Relaxed structures from a DFT study of O on Se's site next to a vacancy of W in WSe2 (P63/mmc); 2H polytype, at the measured lattice

They can include metastable forms, forms that only their symmetry keeps from distorting, and reference structures, such as a clean host or a free molecule. Many lattices were held, and may come from another functional. Learned potentials proposed many of the starting structures, and made any amorphous part.

A supercell with the defect (1 O, 79 Se and 39 W atoms, charge -2), relaxed in r2SCAN:
119
Lattice="6.564 -11.3692 0 3.282 0 12.96 -11.487 -8.5269 0" pbc="T T T"
Se -3.28 -18.949 1.563
Se -4.921 -16.111 1.573
Se -1.64 -16.112 1.572
Se -6.563 -13.263 1.572
Se -3.284 -13.266 1.572
Se 0.001 -13.267 1.574
Se 3.279 -13.267 1.575
Se -8.203 -10.423 1.564
Se -4.926 -10.425 1.571
Se -1.644 -10.424 1.571
Se 1.643 -10.424 1.573
Se 4.925 -10.416 1.574
Se -6.564 -7.583 1.569
Se -3.281 -7.579 1.573
Se 0.002 -7.576 1.571
Se 3.282 -7.577 1.575
Se -4.919 -4.74 1.572
Se -1.638 -4.735 1.566
Se 1.642 -4.734 1.566
Se -0.001 -1.897 1.564
W -4.918 -18.003 3.246
W -1.638 -18.006 3.242
W -6.561 -15.157 3.242
W -3.281 -15.161 3.242
W 0 -15.163 3.241
W -8.204 -12.314 3.245
W -4.922 -12.316 3.243
W -1.641 -12.318 3.241
W 1.641 -12.318 3.244
W 4.923 -12.315 3.238
W -9.842 -9.474 3.23
W -6.567 -9.475 3.242
W -3.286 -9.476 3.241
W -0.003 -9.475 3.239
W 3.283 -9.474 3.244
W -4.924 -6.635 3.242
W -1.64 -6.629 3.24
W 1.642 -6.624 3.242
W -3.282 -3.792 3.245
W 0.004 -3.788 3.239
Se -3.278 -18.959 4.912
Se -4.922 -16.107 4.913
Se -1.64 -16.113 4.913
Se -6.564 -13.261 4.917
Se -3.281 -13.265 4.91
Se 0 -13.267 4.911
Se 3.286 -13.265 4.913
Se -8.21 -10.419 4.916
Se -4.928 -10.419 4.917
Se -1.643 -10.422 4.91
Se 1.638 -10.421 4.911
Se 4.925 -10.423 4.912
Se -6.563 -7.585 4.918
Se -3.28 -7.58 4.91
Se 0 -7.578 4.908
Se 3.283 -7.574 4.912
Se -4.923 -4.741 4.912
Se -1.637 -4.735 4.911
Se 1.644 -4.731 4.917
Se 0.007 -1.888 4.908
Se -3.27 -15.197 8.035
Se -0.004 -15.2 8.033
Se 3.318 -15.146 8.037
Se -4.904 -12.326 8.015
Se -1.634 -12.331 8.036
Se 1.637 -12.325 8.039
Se -3.26 -9.466 8.037
Se 0.013 -9.477 8.034
Se 3.278 -9.48 8.048
Se -4.883 -6.617 8.024
Se -1.597 -6.599 8.03
Se 1.649 -6.637 8.031
Se 4.924 -6.637 8.038
Se -1.7 -18.171 8.113
Se 4.929 -12.286 8.065
Se -6.584 -9.489 8.09
Se 6.536 -9.494 8.055
Se 0.095 -3.658 8.089
Se 3.288 -3.742 8.065
O 1.369 -0.792 8.722
W -1.64 -16.161 9.701
W 1.668 -16.098 9.699
W -3.278 -13.284 9.697
W -0.001 -13.29 9.7
W 3.273 -13.261 9.711
W -4.894 -10.455 9.694
W -1.621 -10.424 9.699
W 1.638 -10.426 9.713
W 4.898 -10.404 9.746
W -6.455 -7.643 9.708
W -3.243 -7.552 9.697
W 0.013 -7.582 9.704
W 3.274 -7.582 9.709
W 6.561 -7.581 9.708
W -1.591 -4.703 9.7
W 1.728 -4.748 9.702
W 4.947 -4.719 9.687
W 6.582 -13.124 9.776
W 8.053 -10.528 9.785
Se -1.65 -18.099 11.336
Se -6.543 -9.476 11.345
Se 3.297 -3.712 11.298
Se -3.261 -15.183 11.366
Se 0 -15.193 11.364
Se 3.314 -15.158 11.369
Se -4.91 -12.321 11.37
Se -1.638 -12.329 11.365
Se 1.623 -12.33 11.377
Se 4.87 -12.31 11.412
Se -3.262 -9.467 11.357
Se -0.001 -9.474 11.378
Se 3.255 -9.461 11.399
Se 6.521 -9.418 11.421
Se -4.873 -6.613 11.376
Se -1.606 -6.603 11.369
Se 1.647 -6.632 11.381
Se 4.923 -6.61 11.366
Se 0.063 -3.731 11.353
Se 8.065 -12.223 11.603
